Relaxed surfaces of Ca3Ga2O6 (I4/mmm)

Miller indices refer to the conventional cell with roughly a = 3.9 Å, c = 19.3 Å. A slab's termination, or an adsorbate's site, needn't be the most stable one. Unless it was free, the lattice is the bulk crystal's, which may come from another functional.

A (001) slab (18 Ca, 12 Ga and 36 O atoms), relaxed in r2SCAN with the first 26 atoms held:
66
Lattice="3.7669 0 0 0 7.5339 0 0 0 41.622" pbc="T T F"
O 0 0 15.115
O 0 3.767 15.115
O 1.883 1.883 17.009
O 1.883 5.65 17.009
Ca 0 0 17.347
Ca 0 3.767 17.347
Ga 1.883 1.883 18.86
Ga 1.883 5.65 18.86
O 1.883 0 19.256
O 0 1.883 19.256
O 1.883 3.767 19.256
O 0 5.65 19.256
Ca 0 0 20.811
Ca 0 3.767 20.811
O 1.883 0 22.366
O 0 1.883 22.366
O 1.883 3.767 22.366
O 0 5.65 22.366
Ga 1.883 1.883 22.763
Ga 1.883 5.65 22.763
Ca 0 0 24.275
Ca 0 3.767 24.275
O 1.883 1.883 24.613
O 1.883 5.65 24.613
O 0 0 26.507
O 0 3.767 26.507
O 0 3.915 7.502
O 0 7.336 7.494
Ca 1.883 5.666 7.736
Ca 1.883 1.914 8.005
Ga 0 3.832 9.342
Ga 0 7.474 9.331
O 0 1.882 9.598
O 1.883 0.027 9.748
O 1.883 3.738 9.76
O 0 5.651 9.919
Ca 1.883 1.88 11.308
Ca 1.883 5.652 11.34
O 0 1.883 12.813
O 1.883 0.008 12.87
O 1.883 3.758 12.872
O 0 5.651 12.931
Ga 0 0.003 13.261
Ga 0 3.763 13.26
Ca 1.883 1.884 14.781
Ca 1.883 5.65 14.769
Ca 1.883 1.883 26.841
Ca 1.883 5.649 26.853
Ga 0 0.003 28.362
Ga 0 3.763 28.362
O 0 5.65 28.691
O 1.883 0.008 28.751
O 0 1.883 28.81
O 1.883 3.758 28.75
Ca 1.883 1.883 30.314
Ca 1.883 5.651 30.282
O 0 5.652 31.702
O 1.883 0.029 31.87
O 1.883 3.738 31.865
O 0 1.884 32.027
Ga 0 3.832 32.284
Ga 0 7.473 32.287
Ca 1.883 1.894 33.616
Ca 1.883 5.656 33.888
O 0 3.935 34.123
O 0 7.352 34.125
